Relaxed structures: I4/mcm CuAl2(101) on Fm-3m MgO(100)

3 cells of CuAl2(101) on 8 of MgO(100), with [010] along [011]; the film is strained by +2.9% and −1.2% in the plane and −0.9% along its normal. The learned potential PET-MAD placed the film on the substrate, for up to three pairs of terminations. DFT then relaxed up to 6 Å on each side of the interface, with the rest of the substrate held and the rest of the film rigid, and the same atoms of each slab alone.

The strained slab of I4/mcm CuAl2(101) alone (42 Al and 21 Cu atoms), relaxed in r2SCAN+rVV10:
63
Lattice="-5.9181 0 0 -2.9591 -11.8363 0 0 0 25.6" pbc="T T F"
Al -7.32 -7.928 6.949
Al -4.361 -3.983 6.949
Al -1.402 -0.037 6.949
Cu -5.687 -9.768 7.212
Cu -2.728 -5.823 7.212
Cu -5.687 -1.878 7.212
Al -7.609 -11.395 7.576
Al -4.649 -7.45 7.576
Al -1.69 -3.505 7.576
Al -3.643 -9.819 8.714
Al -6.601 -5.874 8.714
Al -3.643 -1.928 8.714
Cu -5.641 -11.411 9.113
Cu -2.682 -7.465 9.113
Cu -5.641 -3.52 9.113
Al -6.633 -9.075 9.415
Al -3.673 -5.129 9.416
Al -0.714 -1.184 9.415
Al -7.696 -11.43 10.584
Al -4.737 -7.485 10.584
Al -1.778 -3.54 10.584
Cu -2.729 -9.044 10.95
Cu -5.688 -5.099 10.95
Cu -2.729 -1.153 10.95
Al -4.725 -10.609 11.303
Al -1.766 -6.663 11.303
Al -4.725 -2.718 11.303
Al -6.595 -9.028 12.452
Al -3.636 -5.083 12.452
Al -0.677 -1.137 12.452
Cu -2.694 -10.59 12.8
Cu -5.653 -6.645 12.8
Cu -2.694 -2.699 12.8
Al -3.638 -8.208 13.149
Al -6.597 -4.263 13.149
Al -3.638 -0.317 13.149
Al -4.718 -10.581 14.299
Al -1.759 -6.636 14.299
Al -4.718 -2.691 14.299
Cu -5.679 -8.208 14.634
Cu -2.72 -4.263 14.634
Cu -5.679 -0.318 14.634
Al -7.686 -9.766 14.999
Al -4.727 -5.82 14.999
Al -1.768 -1.875 14.999
Al -3.667 -8.171 16.13
Al -6.625 -4.226 16.13
Al -3.667 -0.28 16.13
Cu -5.64 -9.79 16.483
Cu -2.681 -5.845 16.483
Cu -5.64 -1.9 16.483
Al -3.662 -11.41 16.859
Al -6.621 -7.464 16.859
Al -3.662 -3.519 16.859
Al -7.615 -9.831 18.007
Al -4.656 -5.886 18.007
Al -1.697 -1.94 18.007
Cu -5.696 -11.447 18.392
Cu -2.737 -7.501 18.392
Cu -5.696 -3.556 18.392
Al -4.341 -9.341 18.583
Al -1.382 -5.396 18.583
Al -4.341 -1.45 18.583
